Relaxed structures: Pnma ZrPtGe(001) on P63/mcm Hf5Si3(0001)

2 cells of ZrPtGe(001) on 1 of Hf5Si3(0001), with [110] along [11-20]; the film is strained by +1.8% and −1.4% in the plane and +0.1% along its normal. The learned potential PET-MAD placed the film on the substrate, for up to three pairs of terminations. DFT then relaxed up to 6 Å on each side of the interface, with the rest of the substrate held and the rest of the film rigid, and the same atoms of each slab alone.

The interface (12 Ge, 25 Hf, 12 Pt, 15 Si and 12 Zr atoms), relaxed in r2SCAN+rVV10:
76
Lattice="7.8458 0 0 -3.9229 6.7946 0 0 0 38.4" pbc="T T F"
Si 3.053 0.001 7.411
Si -1.523 2.64 7.408
Si 2.4 4.156 7.41
Hf 5.935 0.001 7.481
Hf 0.961 1.66 7.477
Hf -2.965 5.14 7.479
Hf 3.923 2.266 8.531
Hf -0.003 4.529 8.53
Si 4.772 0 10.045
Si 1.536 2.66 10.045
Si -2.386 4.133 10.046
Hf 1.981 0.001 10.099
Hf 6.853 1.718 10.1
Hf 2.929 5.074 10.1
Hf 3.923 2.264 11.404
Hf -0.001 4.529 11.403
Si 3.064 0 12.79
Hf 5.865 0 12.79
Hf 0.991 1.716 12.79
Si -1.532 2.654 12.79
Si 2.391 4.141 12.79
Hf -2.932 5.079 12.79
Hf 3.923 2.265 14.154
Hf 0 4.53 14.154
Hf 6.872 1.683 15.442
Si 1.536 2.641 15.517
Hf 2.946 5.084 15.492
Hf -1.965 6.785 15.496
Si 4.768 0.007 15.553
Si -2.367 4.114 15.569
Hf 3.894 2.307 16.909
Hf 0.087 4.503 16.893
Si -1.534 2.666 18.027
Si 3.167 0.04 18.093
Hf 2.073 6.751 18.164
Hf -2.963 5.193 18.277
Hf 0.956 1.673 18.474
Si 2.382 3.999 18.554
Hf -0.178 4.628 19.613
Hf 4.253 2.062 19.761
Pt 2.455 0.173 20.547
Pt 5.065 4.338 20.874
Ge 1.188 6.363 21.111
Ge -0.716 2.622 21.193
Zr 7.797 0.024 21.523
Zr 2.026 3.556 21.511
Zr 4.982 1.811 22.8
Zr -0.808 5.094 22.776
Ge 2.283 1.026 23.015
Ge 4.254 4.484 23.224
Pt 1.993 5.767 23.541
Pt 0.103 2.345 23.583
Pt 2.754 3.029 24.57
Pt -3.1 6.482 24.581
Ge 6.379 0.975 25.038
Ge 0.501 4.369 25.07
Zr 3.674 0.26 25.444
Zr 5.673 3.647 25.494
Zr 0.773 1.943 26.541
Zr 2.735 5.34 26.541
Ge 3.411 2.683 27.002
Ge -2.473 6.08 27.002
Pt 5.672 1.383 27.433
Pt -0.212 4.78 27.433
Pt 3.018 0.646 28.438
Pt 4.98 4.043 28.438
Ge -0.608 2.74 28.774
Ge 1.353 6.137 28.774
Zr 2.174 3.396 29.46
Zr -3.71 6.793 29.46
Zr 5.003 1.768 30.37
Zr -0.881 5.165 30.37
Ge 2.416 0.992 31.023
Pt 0.142 2.289 31.017
Ge 4.377 4.389 31.023
Pt 2.103 5.686 31.017

The strained slab of Pnma ZrPtGe(001) alone (12 Ge, 12 Pt and 12 Zr atoms), relaxed in r2SCAN+rVV10:
36
Lattice="7.8458 0 0 -3.9229 6.7946 0 0 0 23.04" pbc="T T F"
Pt 3.07 0.589 6.514
Ge -0.547 2.679 6.526
Pt 5.032 3.987 6.514
Ge 1.414 6.077 6.526
Zr 0.107 0.037 7.154
Zr 2.068 3.434 7.154
Zr 5.1 1.683 8.121
Zr -0.784 5.081 8.121
Ge 2.325 1.021 8.751
Ge 4.286 4.418 8.751
Pt 0.062 2.327 9.068
Pt 2.023 5.724 9.068
Pt 2.734 3.049 10.083
Pt -3.15 6.446 10.083
Ge 6.354 0.959 10.533
Ge 0.469 4.356 10.533
Zr 3.709 0.222 10.983
Zr 5.67 3.619 10.983
Zr 0.769 1.919 12.049
Zr 2.73 5.316 12.049
Ge 3.406 2.66 12.51
Ge -2.478 6.057 12.51
Pt 5.668 1.36 12.941
Pt -0.217 4.757 12.941
Pt 3.014 0.622 13.946
Pt 4.975 4.02 13.946
Ge -0.613 2.716 14.282
Ge 1.349 6.114 14.282
Zr 2.17 3.373 14.967
Zr -3.715 6.77 14.967
Zr 4.999 1.744 15.877
Zr -0.886 5.142 15.877
Ge 2.411 0.969 16.531
Pt 0.137 2.266 16.524
Ge 4.373 4.366 16.531
Pt 2.099 5.663 16.524

The interface (12 Ge, 25 Hf, 12 Pt, 15 Si and 12 Zr atoms), relaxed in r2SCAN+rVV10:
76
Lattice="7.8458 0 0 -3.9229 6.7946 0 0 0 38.4" pbc="T T F"
Hf 3.921 2.276 6.758
Si 3.115 0.045 8.053
Si 6.253 2.673 8.058
Si 2.405 4.081 8.064
Hf 5.927 0.002 8.253
Hf 0.963 1.666 8.251
Hf -2.965 5.138 8.253
Hf -0.004 4.531 9.263
Hf 3.924 2.264 9.47
Hf 1.989 0.004 10.821
Hf 6.845 1.721 10.82
Si 1.515 2.664 10.815
Si -2.373 4.148 10.815
Hf 2.929 5.066 10.819
Si 0.856 6.774 10.816
Hf 3.922 2.263 12.181
Hf -0.002 4.529 12.161
Si 3.064 0 13.546
Hf 5.865 0 13.546
Hf 0.991 1.716 13.546
Si -1.532 2.654 13.546
Si 2.391 4.141 13.546
Hf -2.932 5.079 13.546
Hf 3.916 2.258 14.933
Hf 0.008 4.528 14.96
Hf 1.936 0.019 16.146
Hf 6.862 1.633 16.205
Si -2.386 4.17 16.244
Hf 2.905 5.123 16.263
Si 1.525 2.692 16.367
Si 0.783 6.748 16.46
Hf 4.156 2.345 17.671
Hf -0.202 4.317 17.87
Si 3.102 0.026 18.581
Hf 0.841 1.458 18.835
Si 2.31 4.086 18.779
Hf 4.779 5.154 19.052
Hf 1.687 6.642 19.509
Si 6.249 2.546 19.821
Hf 3.606 2.421 20.264
Pt 0.667 3.519 20.584
Pt 2.383 0.034 20.865
Pt -0.316 0.648 21.383
Pt -2.243 4.16 21.598
Ge 0.193 5.495 22.031
Ge 2.024 2.08 22.307
Zr 2.93 4.811 22.358
Zr 4.894 1.322 22.563
Zr -0.129 3.094 23.587
Zr -2.057 6.406 23.624
Ge 7.108 0.397 23.989
Ge 5.088 3.753 24.057
Pt 0.887 5.854 24.453
Pt 2.878 2.476 24.587
Pt 5.526 1.708 25.483
Pt 3.539 5.155 25.457
Ge 3.247 0.404 25.914
Ge 1.258 3.831 25.91
Zr 0.586 1.16 26.364
Zr -1.376 4.558 26.364
Zr 3.48 2.831 27.471
Zr 1.518 6.229 27.471
Ge 6.152 2.11 27.852
Ge 4.191 5.508 27.852
Pt 2.602 0.066 28.347
Pt 0.641 3.463 28.347
Pt -0.083 0.776 29.186
Pt -2.045 4.174 29.186
Ge 2.242 2.115 29.988
Ge 0.28 5.513 29.988
Zr 4.918 1.394 30.251
Zr 2.957 4.792 30.251
Zr -0.212 2.965 31.06
Zr -2.174 6.363 31.06
Ge 7.075 0.377 31.703
Ge 5.114 3.774 31.703

The strained slab of Pnma ZrPtGe(001) alone (12 Ge, 12 Pt and 12 Zr atoms), relaxed in r2SCAN+rVV10:
36
Lattice="7.8458 0 0 -3.9229 6.7946 0 0 0 24" pbc="T T F"
Pt 0.431 3.315 6.659
Pt -1.531 6.712 6.659
Ge 2.477 2.232 7.27
Ge 0.515 5.629 7.27
Pt -0.149 0.711 7.453
Pt -2.11 4.108 7.453
Zr 4.992 1.421 8.081
Zr 3.03 4.819 8.081
Zr -0.048 3.039 9.191
Zr -2.01 6.436 9.191
Ge 7.051 0.349 9.771
Ge 5.09 3.746 9.771
Pt 2.778 2.408 9.915
Pt 0.816 5.806 9.915
Pt 5.487 1.713 11.099
Pt 3.526 5.11 11.099
Ge 3.278 0.431 11.516
Ge 1.317 3.829 11.516
Zr 0.62 1.16 11.985
Zr -1.342 4.558 11.985
Zr 3.513 2.831 13.091
Zr 1.552 6.229 13.091
Ge 6.186 2.11 13.473
Ge 4.225 5.508 13.473
Pt 2.636 0.066 13.968
Pt 0.674 3.463 13.968
Pt -0.05 0.776 14.807
Pt -2.011 4.174 14.807
Ge 2.276 2.115 15.609
Ge 0.314 5.513 15.609
Zr 4.952 1.394 15.872
Zr 2.99 4.792 15.872
Zr -0.179 2.966 16.681
Zr -2.14 6.363 16.681
Ge 7.109 0.377 17.324
Ge 5.147 3.774 17.324

The interface (12 Ge, 25 Hf, 12 Pt, 15 Si and 12 Zr atoms), relaxed in r2SCAN+rVV10:
76
Lattice="7.8458 0 0 -3.9229 6.7946 0 0 0 38.4" pbc="T T F"
Si 3.053 0.001 7.174
Hf 5.935 0.001 7.244
Hf 0.961 1.66 7.24
Si -1.523 2.64 7.171
Si 2.4 4.156 7.173
Hf -2.965 5.14 7.242
Hf 3.923 2.266 8.294
Hf -0.003 4.529 8.293
Si 4.772 0 9.808
Si 1.536 2.66 9.808
Si -2.386 4.133 9.81
Hf 1.981 0.001 9.862
Hf 6.853 1.718 9.863
Hf 2.929 5.074 9.863
Hf 3.923 2.264 11.167
Hf -0.001 4.529 11.166
Si 3.064 0 12.553
Hf 5.865 0 12.553
Hf 0.991 1.716 12.553
Si -1.532 2.654 12.553
Si 2.391 4.141 12.553
Hf -2.932 5.079 12.553
Hf 3.923 2.265 13.917
Hf 0 4.53 13.917
Hf -0.983 1.718 15.227
Hf 2.937 5.081 15.234
Hf 1.956 0.008 15.256
Si 4.777 0.003 15.286
Si 1.542 2.688 15.285
Si 5.458 4.133 15.295
Hf 3.917 2.218 16.715
Hf -0.03 4.586 16.719
Hf 0.955 1.74 17.85
Hf 5.988 0.038 17.894
Si 2.369 4.137 17.952
Hf 4.891 5.09 17.959
Si -1.561 2.713 18.114
Si -0.754 6.768 18.248
Hf 3.678 2.341 19.593
Hf 0.128 4.394 19.671
Pt 1.262 0.238 19.976
Pt 4.976 0.019 20.361
Pt -2.383 4.273 20.528
Pt 2.657 4.568 21.074
Ge 7.095 0.549 21.399
Ge 3.023 0.461 21.754
Zr 1.218 2.447 22.119
Zr 5.064 2.343 22.292
Zr -2.862 5.813 23.015
Zr 1.152 5.863 23.117
Ge -0.798 3.985 23.404
Ge 3.105 3.926 23.59
Pt 7.04 1.263 23.971
Pt 3.069 1.325 24.131
Pt 1.108 3.257 24.998
Pt 5.138 3.253 25.012
Ge 1.11 0.571 25.43
Ge 5.071 0.614 25.436
Zr -0.832 5.48 25.887
Zr 3.091 5.48 25.887
Zr -0.832 2.027 26.994
Zr 3.091 2.027 26.994
Ge 1.13 3.981 27.376
Ge 5.053 3.981 27.376
Pt -2.788 6.679 27.87
Pt 1.135 6.679 27.87
Pt -0.83 4.708 28.709
Pt 3.093 4.708 28.709
Ge 3.09 0.597 29.511
Ge 7.013 0.597 29.511
Zr 1.127 2.554 29.774
Zr 5.05 2.554 29.774
Zr -2.792 5.691 30.583
Zr 1.13 5.691 30.583
Ge -0.832 3.913 31.227
Ge 3.09 3.913 31.227
